Relaxed structures: Pm-3m NdZn(110) on P63mc GaN(11-20)

3 cells of NdZn(110) on 2 of GaN(11-20), with [1-10] along [0001]; the film is strained by +0.6% and +0.4% in the plane and −0.4% along its normal. The learned potential PET-MAD placed the film on the substrate, for up to three pairs of terminations. DFT then relaxed up to 6 Å on each side of the interface, with the rest of the substrate held and the rest of the film rigid, and the same atoms of each slab alone.

The interface (48 Ga, 48 N, 15 Nd and 15 Zn atoms), relaxed in r2SCAN+rVV10:
126
Lattice="5.1828 0 0 0 11.0241 0 0 0 44.8" pbc="T T F"
N 3.25 0.934 7.174
N 0.658 4.575 7.175
N 3.25 6.446 7.174
N 0.658 10.087 7.175
Ga 5.057 0.725 7.403
Ga 2.465 4.783 7.401
Ga 5.057 6.237 7.403
Ga 2.465 10.295 7.401
Ga 2.592 1.857 8.723
Ga 5.181 3.653 8.722
Ga 2.592 7.369 8.723
Ga 5.181 9.165 8.722
N 0.642 1.835 8.761
N 3.233 3.675 8.761
N 0.642 7.347 8.761
N 3.233 9.187 8.761
N 3.223 0.927 10.351
Ga 5.177 0.911 10.378
N 0.632 4.583 10.35
Ga 2.586 4.6 10.378
N 3.223 6.439 10.351
Ga 5.177 6.424 10.378
N 0.632 10.095 10.35
Ga 2.586 10.112 10.378
N 0.639 1.837 11.945
Ga 2.591 1.837 11.945
Ga 0 3.675 11.945
N 3.23 3.675 11.945
N 0.639 7.349 11.945
Ga 2.591 7.349 11.945
Ga 0 9.187 11.945
N 3.23 9.187 11.945
Ga 0 0.919 13.536
N 3.23 0.919 13.536
N 0.639 4.593 13.536
Ga 2.591 4.593 13.536
Ga 0 6.431 13.536
N 3.23 6.431 13.536
N 0.639 10.105 13.536
Ga 2.591 10.105 13.536
N 0.639 1.837 15.128
Ga 2.591 1.837 15.128
Ga 0 3.675 15.128
N 3.23 3.675 15.128
N 0.639 7.349 15.128
Ga 2.591 7.349 15.128
Ga 0 9.187 15.128
N 3.23 9.187 15.128
Ga 0 0.919 16.719
N 3.23 0.919 16.719
N 0.639 4.593 16.719
Ga 2.591 4.593 16.719
Ga 0 6.431 16.719
N 3.23 6.431 16.719
N 0.639 10.105 16.719
Ga 2.591 10.105 16.719
N 0.639 1.837 18.31
Ga 2.591 1.837 18.31
Ga 0 3.675 18.31
N 3.23 3.675 18.31
N 0.639 7.349 18.31
Ga 2.591 7.349 18.31
Ga 0 9.187 18.31
N 3.23 9.187 18.31
N 3.229 0.921 19.918
Ga 5.181 0.914 19.901
N 0.645 4.598 19.872
Ga 2.594 4.59 19.902
N 3.231 6.429 19.895
Ga 5.179 6.432 19.877
N 0.643 10.112 19.892
Ga 2.594 10.11 19.911
Ga 0.004 3.638 21.421
N 0.645 7.385 21.429
N 0.637 1.813 21.502
Ga 2.59 1.812 21.538
N 3.244 3.642 21.479
Ga 2.59 7.369 21.48
Ga 0 9.212 21.481
N 3.232 9.211 21.521
N 0.688 4.598 22.926
N 3.246 6.406 23.023
Ga 5.18 6.399 22.955
Ga 5.161 0.986 23.134
Ga 2.635 4.575 23.07
N 0.655 10.152 23.087
N 3.203 0.942 23.192
Ga 2.617 10.106 23.162
Ga 0.085 3.843 24.545
N 0.66 7.241 24.503
Ga 0.076 9.024 24.539
Ga 2.58 7.203 24.696
N 3.291 9.103 24.718
N 0.539 1.914 24.768
N 3.245 3.766 24.751
Ga 2.531 1.897 24.858
Zn 2.12 4.865 26.166
Nd 4.879 0.139 26.314
Zn 2.229 9.407 26.482
Nd 4.945 6.9 26.648
Nd 4.556 3.239 27.1
Zn 2.345 1.076 27.274
Nd 2.182 6.491 29.135
Zn 4.531 1.054 29.351
Zn 4.602 8.47 29.437
Nd 2.029 10.171 29.416
Nd 2.067 2.971 29.563
Zn 4.731 4.944 29.55
Zn 2.118 1.197 31.997
Nd 4.709 3.034 31.997
Zn 2.118 4.872 31.997
Nd 4.709 6.709 31.997
Zn 2.118 8.546 31.997
Nd 4.709 10.384 31.997
Nd 2.116 3.026 34.571
Nd 2.116 6.701 34.571
Nd 2.116 10.376 34.571
Zn 4.71 1.198 34.849
Zn 4.71 4.873 34.849
Zn 4.71 8.547 34.849
Zn 2.115 1.202 37.122
Zn 2.115 4.877 37.122
Zn 2.115 8.551 37.122
Nd 4.708 3.042 37.389
Nd 4.708 6.716 37.389
Nd 4.708 10.391 37.389

The strained slab of Pm-3m NdZn(110) alone (15 Nd and 15 Zn atoms), relaxed in r2SCAN+rVV10:
30
Lattice="5.1828 0 0 0 11.0241 0 0 0 24" pbc="T T F"
Nd 4.713 2.998 6.943
Nd 4.713 6.673 6.943
Nd 4.713 10.347 6.943
Zn 2.122 1.16 6.984
Zn 2.122 4.835 6.984
Zn 2.122 8.51 6.984
Zn 4.713 1.161 9.387
Zn 4.713 4.835 9.387
Zn 4.713 8.51 9.387
Nd 2.121 2.997 9.458
Nd 2.121 6.671 9.458
Nd 2.121 10.346 9.458
Zn 2.121 1.161 11.992
Nd 4.712 2.998 11.992
Zn 2.121 4.836 11.992
Nd 4.712 6.673 11.992
Zn 2.121 8.51 11.992
Nd 4.712 10.348 11.992
Nd 2.12 2.99 14.565
Nd 2.12 6.665 14.565
Nd 2.12 10.34 14.565
Zn 4.713 1.162 14.843
Zn 4.713 4.837 14.843
Zn 4.713 8.511 14.843
Zn 2.119 1.166 17.116
Zn 2.119 4.84 17.116
Zn 2.119 8.515 17.116
Nd 4.712 3.006 17.383
Nd 4.712 6.68 17.383
Nd 4.712 10.355 17.383
